Relaxed structures: GaAs0.8125P0.1875/AlP on AlP(001)

Each layer is strained to the substrate's lattice, and an alloy is one quasirandom cell.

Bulk GaAs0.8125P0.1875, strained in its (001) plane (GaAs0.8125P0.1875), relaxed in r2SCAN+rVV10:
{"group": "Pmm2", "cell": {"a": 7.726, "b": 7.726, "c": 11.472}, "sites": [["As", "1a", 0, 0, 0.4372], ["As", "1a", 0, 0, 0.9377], ["As", "1b", 0, 0.5, 0.4375], ["As", "1b", 0, 0.5, 0.9374], ["As", "1c", 0.5, 0, 0.4376], ["As", "4i", 0.2528, 0.2507, 0.6885], ["As", "4i", 0.2534, 0.2514, 0.1864], ["Ga", "2e", 0.2513, 0, 0.3111], ["Ga", "2e", 0.2567, 0, 0.8149], ["Ga", "2f", 0.2557, 0.5, 0.8155], ["Ga", "2f", 0.2567, 0.5, 0.315], ["Ga", "2g", 0, 0.2501, 0.5645], ["Ga", "2g", 0, 0.2512, 0.0639], ["Ga", "2h", 0.5, 0.2501, 0.0557], ["Ga", "2h", 0.5, 0.2555, 0.5595], ["P", "1c", 0.5, 0, 0.9375], ["P", "1d", 0.5, 0.5, 0.4377], ["P", "1d", 0.5, 0.5, 0.9372]]}

A superlattice of the two layers (24 Al, 20 As, 24 Ga and 28 P atoms), relaxed in r2SCAN:
96
Lattice="7.7259 0 0 0 7.7259 0 0 0 33.596" pbc="T T T"
Ga 0 3.876 0.703
Ga 3.863 3.864 0.685
Ga 0 7.713 0.703
Ga 3.863 7.725 0.685
As 1.938 3.875 2.149
As 5.788 3.875 2.149
As 1.938 7.714 2.149
As 5.788 7.714 2.149
Ga 1.928 1.931 3.577
Ga 5.798 1.931 3.577
Ga 1.971 5.794 3.622
Ga 5.754 5.794 3.622
As 0 1.931 5.037
As 3.863 1.931 5.016
As 0 5.794 5.04
P 3.863 5.794 5.02
Ga 3.863 3.905 6.421
Ga 3.863 7.684 6.421
Ga 0 -0.001 6.492
Ga 0 3.863 6.492
As 1.957 3.869 7.91
As 5.769 3.869 7.91
As 1.957 7.72 7.91
As 5.769 7.72 7.91
Ga 1.984 1.931 9.36
Ga 5.742 1.931 9.36
Ga 1.977 5.794 9.368
Ga 5.749 5.794 9.368
As 0 1.931 10.769
P 3.863 1.931 10.766
As 0 5.794 10.766
P 3.863 5.794 10.765
Ga 3.863 0 12.124
Ga 3.863 3.863 12.124
Ga 0 3.871 12.218
Ga 0 7.718 12.218
As 1.96 3.873 13.623
As 5.766 3.873 13.623
As 1.96 7.716 13.623
As 5.766 7.716 13.623
Ga 1.947 1.931 15.054
Ga 5.779 1.931 15.054
Ga 1.989 5.794 15.096
Ga 5.737 5.794 15.096
As 0 1.931 16.493
As 3.863 1.931 16.521
As 0 5.794 16.492
P 3.863 5.794 16.519
Al 0 3.866 17.948
Al 3.863 3.905 17.927
Al 0 7.723 17.948
Al 3.863 7.684 17.927
P 1.937 3.871 19.302
P 5.789 3.871 19.302
P 1.937 7.718 19.302
P 5.789 7.718 19.302
Al 1.939 1.931 20.659
Al 5.787 1.931 20.659
Al 1.93 5.794 20.674
Al 5.796 5.794 20.674
P 0 1.931 22.018
P 3.863 1.931 22.031
P 0 5.794 22.036
P 3.863 5.794 22.035
Al 0 0.004 23.392
Al 3.863 0.001 23.396
Al 0 3.859 23.392
Al 3.863 3.862 23.396
P 1.931 0.001 24.757
P 5.795 0.001 24.757
P 1.931 3.862 24.757
P 5.795 3.862 24.757
Al 1.932 1.931 26.121
Al 5.794 1.931 26.121
Al 1.931 5.794 26.12
Al 5.795 5.794 26.12
P 0 1.931 27.483
P 3.863 1.931 27.484
P 0 5.794 27.483
P 3.863 5.794 27.485
Al 0 0 28.846
Al 3.863 0.001 28.849
Al 0 3.862 28.846
Al 3.863 3.862 28.849
P 1.93 0.002 30.211
P 5.796 0.002 30.211
P 1.93 3.861 30.211
P 5.796 3.861 30.211
Al 1.924 1.931 31.578
Al 5.801 1.931 31.578
Al 1.929 5.794 31.568
Al 5.797 5.794 31.568
P 0 1.931 32.949
P 3.863 1.931 32.926
P 0 5.794 32.925
P 3.863 5.794 32.922
